Relaxed structures: I41/amd Sn(100) on Pm-3m TiIr3(100)

4 cells of Sn(100) on 5 of TiIr3(100), with [012] along [012]; the film is strained by +4.0% and −4.7% in the plane and +0.6% along its normal. The learned potential PET-MAD placed the film on the substrate, for up to three pairs of terminations. DFT then relaxed up to 6 Å on each side of the interface, with the rest of the substrate held and the rest of the film rigid, and the same atoms of each slab alone.

The interface (Ir45Sn32Ti15), relaxed in r2SCAN+rVV10:
92
Lattice="3.8408 7.6816 0 -7.6816 3.8408 0 0 0 33.6" pbc="T T F"
Ir -1.916 1.917 6.612
Ir -5.757 5.758 6.612
Ir -1.916 5.758 6.612
Ir 1.925 5.758 6.612
Ir -1.916 9.598 6.612
Ti -7.678 3.84 6.717
Ti -3.837 3.84 6.717
Ti 0.003 3.84 6.717
Ti -3.837 7.681 6.717
Ti 0.004 7.681 6.717
Ir 0.003 1.917 8.508
Ir -5.76 3.84 8.509
Ir -1.919 3.84 8.509
Ir -3.838 5.758 8.508
Ir 0.003 5.758 8.508
Ir -5.76 7.681 8.509
Ir -1.919 7.681 8.509
Ir 1.922 7.681 8.509
Ir -3.838 9.599 8.508
Ir 0.003 9.599 8.508
Ir -1.921 1.919 10.432
Ir -5.762 5.76 10.432
Ir -1.921 5.76 10.432
Ir 1.919 5.76 10.432
Ir -1.921 9.601 10.432
Ti -3.843 3.841 10.493
Ti -0.002 3.841 10.493
Ti -3.843 7.682 10.493
Ti -0.002 7.682 10.493
Ti 3.838 7.682 10.493
Ir 1.919 7.681 12.348
Ir -3.845 1.924 12.354
Ir 0.003 1.914 12.363
Ir -5.766 3.835 12.354
Ir -1.926 3.837 12.362
Ir -3.841 5.76 12.352
Ir -0.004 5.766 12.363
Ir -5.758 7.684 12.362
Ir -1.918 7.685 12.354
Ir -3.838 9.597 12.354
Ti -0.019 0.012 14.267
Ir -1.935 1.87 14.311
Ti -0.001 3.84 14.293
Ti -3.826 3.861 14.264
Ir -5.717 5.75 14.307
Ir -1.966 5.771 14.307
Ir 1.934 5.81 14.311
Ti -3.857 7.66 14.263
Ti 0.018 7.668 14.267
Ir -1.921 9.601 14.298
Ir -3.849 1.95 16.131
Ir 0.012 1.936 16.102
Ir -5.789 3.834 16.122
Ir -1.906 3.828 16.094
Ir 1.905 3.852 16.094
Ir -0.013 5.744 16.102
Ir -1.893 7.687 16.122
Ir -3.834 9.571 16.132
Ir -3.841 5.761 16.401
Ir 1.92 7.681 16.388
Sn -1.564 2.167 18.213
Sn -4.207 3.635 18.226
Sn -1.702 5.402 18.21
Sn 1.566 5.513 18.211
Sn -5.978 6.119 18.21
Sn -3.473 7.886 18.227
Sn -0.179 8.02 18.215
Sn -3.66 11.183 18.216
Sn -1.223 2.123 21.187
Sn -4.53 3.632 21.217
Sn -1.821 5.118 21.19
Sn 1.244 5.556 21.186
Sn -5.839 6.402 21.189
Sn -3.131 7.888 21.217
Sn -0.079 8.327 21.212
Sn -3.74 10.875 21.213
Sn -0.418 0.328 24.198
Sn -4.356 2.541 24.197
Sn -1.378 3.209 24.198
Sn 1.405 4.461 24.197
Sn -5.317 5.421 24.197
Sn -2.338 6.09 24.198
Sn 0.445 7.342 24.197
Sn -3.299 8.97 24.198
Sn -0.979 1.98 26.999
Sn -4.786 3.794 26.997
Sn -1.939 4.86 26.999
Sn 0.976 5.714 26.997
Sn -5.746 6.675 26.997
Sn -2.899 7.741 26.999
Sn 0.015 8.595 26.997
Sn -3.86 10.621 26.999

The strained slab of I41/amd Sn(100) alone (Sn32), relaxed in r2SCAN+rVV10:
32
Lattice="3.8408 7.6816 0 -7.6816 3.8408 0 0 0 21.6" pbc="T T F"
Sn -0.477 0.5 6.632
Sn -4.306 2.385 6.632
Sn -1.437 3.381 6.633
Sn 1.455 4.306 6.631
Sn -5.266 5.266 6.632
Sn -2.397 6.261 6.631
Sn 0.495 7.186 6.631
Sn -3.357 9.142 6.631
Sn -0.975 1.988 9.357
Sn -4.77 3.774 9.357
Sn -1.935 4.869 9.357
Sn 0.991 5.695 9.356
Sn -5.731 6.655 9.357
Sn -2.895 7.749 9.355
Sn 0.031 8.575 9.357
Sn -3.855 10.629 9.356
Sn -0.421 0.326 12.294
Sn -4.36 2.538 12.293
Sn -1.381 3.206 12.294
Sn 1.401 4.459 12.293
Sn -5.32 5.419 12.293
Sn -2.342 6.087 12.294
Sn 0.441 7.339 12.293
Sn -3.302 8.968 12.294
Sn -0.982 1.977 15.095
Sn -4.789 3.791 15.093
Sn -1.943 4.858 15.095
Sn 0.972 5.712 15.093
Sn -5.749 6.672 15.093
Sn -2.903 7.738 15.095
Sn 0.012 8.592 15.093
Sn -3.863 10.619 15.095

The interface (Ir45Sn32Ti15), relaxed in r2SCAN+rVV10:
92
Lattice="3.8408 7.6816 0 -7.6816 3.8408 0 0 0 33.6" pbc="T T F"
Ir -3.838 1.923 6.598
Ir 0.002 1.923 6.598
Ir -5.755 3.839 6.598
Ir -1.914 3.839 6.598
Ir -3.838 5.763 6.598
Ir 0.002 5.763 6.598
Ir -5.755 7.68 6.598
Ir -1.914 7.68 6.598
Ir 1.926 7.68 6.598
Ir -3.838 9.604 6.598
Ir -1.92 1.919 8.403
Ti -7.679 3.843 8.425
Ti -3.838 3.843 8.425
Ti 0.002 3.843 8.425
Ir -5.761 5.76 8.403
Ir -1.92 5.76 8.403
Ir 1.921 5.76 8.403
Ti -3.838 7.684 8.425
Ti 0.002 7.684 8.425
Ir -1.92 9.601 8.403
Ir -3.839 1.92 10.348
Ir 0.002 1.92 10.348
Ir -5.761 3.841 10.349
Ir -1.92 3.841 10.349
Ir 1.921 3.841 10.349
Ir -3.839 5.761 10.348
Ir 0.002 5.761 10.348
Ir -1.92 7.682 10.349
Ir 1.921 7.682 10.349
Ir -3.839 9.602 10.348
Ti -3.836 3.842 12.216
Ti 0.002 3.838 12.216
Ti -3.84 7.682 12.203
Ti 0 7.685 12.216
Ti 3.838 7.682 12.216
Ir -1.919 1.921 12.253
Ir -5.764 5.756 12.261
Ir -1.916 5.755 12.261
Ir 1.918 5.768 12.261
Ir -1.915 9.607 12.261
Ir -3.825 1.917 14.213
Ir -0.013 1.924 14.213
Ir -5.76 3.841 14.218
Ir -1.922 3.825 14.213
Ir -3.842 5.776 14.202
Ir 0.001 5.761 14.215
Ir -5.747 7.683 14.201
Ir -1.932 7.68 14.201
Ir 1.925 7.698 14.213
Ir -3.837 9.587 14.202
Ti 0.022 3.848 15.906
Ti -3.845 3.863 15.906
Ti -0.019 7.675 15.906
Ti -3.833 11.501 15.906
Ti -3.84 7.682 15.979
Ir -5.769 5.776 16.128
Ir -1.93 5.757 16.125
Ir 1.933 5.766 16.125
Ir -1.909 9.587 16.129
Ir -1.919 1.921 16.256
Sn 0.171 1.562 18.201
Sn -4.008 2.281 18.201
Sn -1.54 4.051 18.207
Sn 1.735 4.148 18.225
Sn -4.168 5.526 18.233
Sn -1.732 7.377 18.224
Sn 1.543 7.473 18.207
Sn -3.51 9.839 18.234
Sn 0.135 1.341 21.157
Sn -3.972 2.497 21.159
Sn -1.292 4.066 21.164
Sn 1.798 4.447 21.185
Sn -4.493 5.536 21.19
Sn -1.794 7.072 21.184
Sn 1.295 7.453 21.162
Sn -3.186 9.824 21.192
Sn -0.42 2.25 24.165
Sn -4.359 4.462 24.164
Sn -1.38 5.13 24.165
Sn 1.402 6.383 24.164
Sn -5.319 7.343 24.164
Sn -2.341 8.011 24.165
Sn 0.442 9.263 24.164
Sn -3.301 10.892 24.165
Sn -0.021 1.02 26.967
Sn -3.828 2.835 26.964
Sn -0.981 3.901 26.967
Sn 1.933 4.755 26.964
Sn -4.788 5.715 26.964
Sn -1.941 6.782 26.967
Sn 0.973 7.636 26.964
Sn -2.902 9.662 26.967
